Relaxed surfaces of Zr6Os2Ru (I4/mcm)

Miller indices refer to the conventional cell with roughly a = 6.5 Å, c = 16.8 Å. A slab's termination, or an adsorbate's site, needn't be the most stable one. Unless it was free, the lattice is the bulk crystal's, which may come from another functional.

A (103) slab (12 Os, 6 Ru and 36 Zr atoms), relaxed in r2SCAN:
54
Lattice="6.405 0 0 -3.2025 13.1424 0 0 0 26.542" pbc="T T F"
Zr 5.235 1.069 7.588
Zr 2.039 5.409 7.589
Zr -1.136 9.793 7.616
Os 3.254 2.722 7.908
Os 0.065 7.112 7.918
Ru 3.298 11.451 7.909
Zr 1.974 0.245 8.174
Zr 5.169 4.635 8.162
Zr 1.98 8.988 8.205
Zr 1.105 2.998 9.676
Zr 4.315 7.384 9.684
Zr 1.109 11.767 9.679
Os -0.038 0.516 9.93
Os 3.171 4.918 9.942
Ru -0.025 9.307 9.927
Zr 4.302 2.319 10.297
Zr 1.095 6.677 10.302
Zr -2.103 11.071 10.304
Zr 2.029 0.602 11.871
Zr -1.175 4.989 11.866
Zr 2.037 9.364 11.876
Os 0.007 2.473 12.18
Ru 3.212 6.847 12.188
Os 0.009 11.226 12.173
Zr 2.034 4.322 12.493
Zr -1.163 8.697 12.512
Zr 2.033 13.089 12.492
Zr 4.366 2.636 14.03
Zr 1.169 7.011 14.049
Zr -2.033 11.387 14.05
Os 3.193 0.108 14.369
Ru -0.009 4.486 14.354
Os 3.195 8.86 14.362
Zr 1.166 1.969 14.666
Zr 4.377 6.344 14.676
Zr 1.174 10.732 14.671
Zr 5.306 0.262 16.238
Zr 2.107 4.656 16.24
Zr -1.1 9.014 16.245
Ru 3.228 2.027 16.615
Os 0.032 6.415 16.6
Os 3.24 10.818 16.613
Zr 5.293 3.949 16.858
Zr 2.098 8.335 16.866
Zr -1.109 12.709 16.863
Zr 1.223 2.345 18.337
Zr 4.439 6.699 18.38
Zr 1.228 11.089 18.368
Os 3.138 4.222 18.625
Os -0.052 8.611 18.635
Ru 3.108 13.025 18.633
Zr 4.339 1.541 18.926
Zr 1.163 5.924 18.953
Zr -2.032 10.264 18.954

A (001) slab (8 Os, 4 Ru and 24 Zr atoms), relaxed in r2SCAN:
36
Lattice="6.405 0 0 0 6.405 0 0 0 32.9352" pbc="T T F"
Ru 0 0 7.731
Zr 4.411 1.118 9.037
Zr 1.118 1.994 9.037
Zr 5.287 4.411 9.037
Zr 1.994 5.287 9.037
Os 3.203 3.203 10.339
Os 0 0 10.571
Zr 2.052 1.158 11.998
Zr 5.247 2.052 11.998
Zr 1.158 4.353 11.998
Zr 4.353 5.247 11.998
Os 3.203 3.203 13.441
Os 0 0 13.512
Zr 4.353 1.156 14.975
Zr 1.156 2.052 14.975
Zr 5.249 4.353 14.975
Zr 2.052 5.249 14.975
Ru 3.203 3.203 16.447
Ru 0 0 16.489
Zr 2.047 1.15 17.961
Zr 5.255 2.047 17.961
Zr 1.15 4.358 17.961
Zr 4.358 5.255 17.961
Os 3.203 3.203 19.424
Os 0 0 19.494
Zr 4.36 1.151 20.937
Zr 1.151 2.045 20.937
Zr 5.254 4.36 20.937
Zr 2.045 5.254 20.937
Os 3.203 3.203 22.364
Os 0 0 22.596
Zr 2.084 1.209 23.899
Zr 5.197 2.084 23.899
Zr 1.209 4.321 23.899
Zr 4.321 5.197 23.899
Ru 3.203 3.203 25.205

A (116) slab (20 Os, 10 Ru and 60 Zr atoms), relaxed in r2SCAN:
90
Lattice="9.0581 0 0 0 16.2797 0 0 0 26.7807" pbc="T T F"
Zr 6.794 4.601 7.736
Zr 6.794 15.453 7.72
Zr 6.794 9.992 7.808
Os 4.596 0.27 8.459
Os 8.991 0.27 8.459
Zr 0.582 3.056 8.478
Zr 3.947 3.056 8.478
Os 4.601 5.697 8.476
Os 8.986 5.697 8.476
Zr 0.588 8.458 8.536
Zr 3.941 8.458 8.536
Ru 4.62 11.09 8.46
Ru 8.967 11.09 8.46
Zr 0.594 13.927 8.482
Zr 3.935 13.927 8.482
Zr 6.794 1.758 9.4
Zr 6.794 7.18 9.439
Zr 6.794 12.632 9.411
Zr 2.265 0.631 9.874
Zr 2.265 6.032 9.881
Zr 2.265 11.484 9.877
Os 0.042 2.044 10.886
Os 4.487 2.044 10.886
Zr 5.175 4.72 10.876
Zr 8.412 4.72 10.876
Ru 0.06 7.458 10.896
Ru 4.469 7.458 10.896
Zr 5.173 10.154 10.89
Zr 8.415 10.154 10.89
Os 0.04 12.878 10.869
Os 4.489 12.878 10.869
Zr 5.164 15.581 10.873
Zr 8.423 15.581 10.873
Zr 2.265 3.379 11.757
Zr 2.265 8.8 11.771
Zr 2.265 14.223 11.763
Zr 6.794 2.29 12.529
Zr 6.794 13.145 12.527
Zr 6.794 7.703 12.561
Zr 0.64 0.922 13.378
Zr 3.889 0.922 13.378
Ru 0.02 3.63 13.39
Ru 4.509 3.63 13.39
Zr 0.64 6.337 13.403
Zr 3.889 6.337 13.403
Os 0.015 9.052 13.391
Os 4.514 9.052 13.391
Zr 0.635 11.77 13.39
Zr 3.894 11.77 13.39
Os 0.015 14.487 13.39
Os 4.514 14.487 13.39
Zr 6.794 15.836 14.22
Zr 6.794 4.969 14.252
Zr 6.794 10.394 14.254
Zr 2.265 3.88 15.023
Zr 2.265 9.316 15.017
Zr 2.265 14.739 15.01
Zr 5.175 2.54 15.905
Zr 8.412 2.54 15.905
Os 0.042 5.215 15.895
Os 4.487 5.215 15.895
Zr 5.164 7.958 15.908
Zr 8.423 7.958 15.908
Os 0.04 10.661 15.912
Os 4.489 10.661 15.912
Zr 5.173 13.385 15.89
Zr 8.415 13.385 15.89
Ru 0.06 16.081 15.885
Ru 4.469 16.081 15.885
Zr 2.265 1.227 16.9
Zr 2.265 6.628 16.907
Zr 2.265 12.056 16.903
Zr 6.794 0.08 17.342
Zr 6.794 5.501 17.38
Zr 6.794 10.908 17.37
Zr 0.588 15.082 18.245
Zr 3.941 15.082 18.245
Os 4.601 1.562 18.304
Os 8.986 1.562 18.304
Zr 0.582 4.204 18.303
Zr 3.947 4.204 18.303
Os 4.596 6.99 18.322
Os 8.991 6.99 18.322
Zr 0.594 9.612 18.298
Zr 3.935 9.612 18.298
Ru 4.62 12.45 18.32
Ru 8.967 12.45 18.32
Zr 6.794 2.659 19.045
Zr 6.794 13.547 18.973
Zr 6.794 8.086 19.061
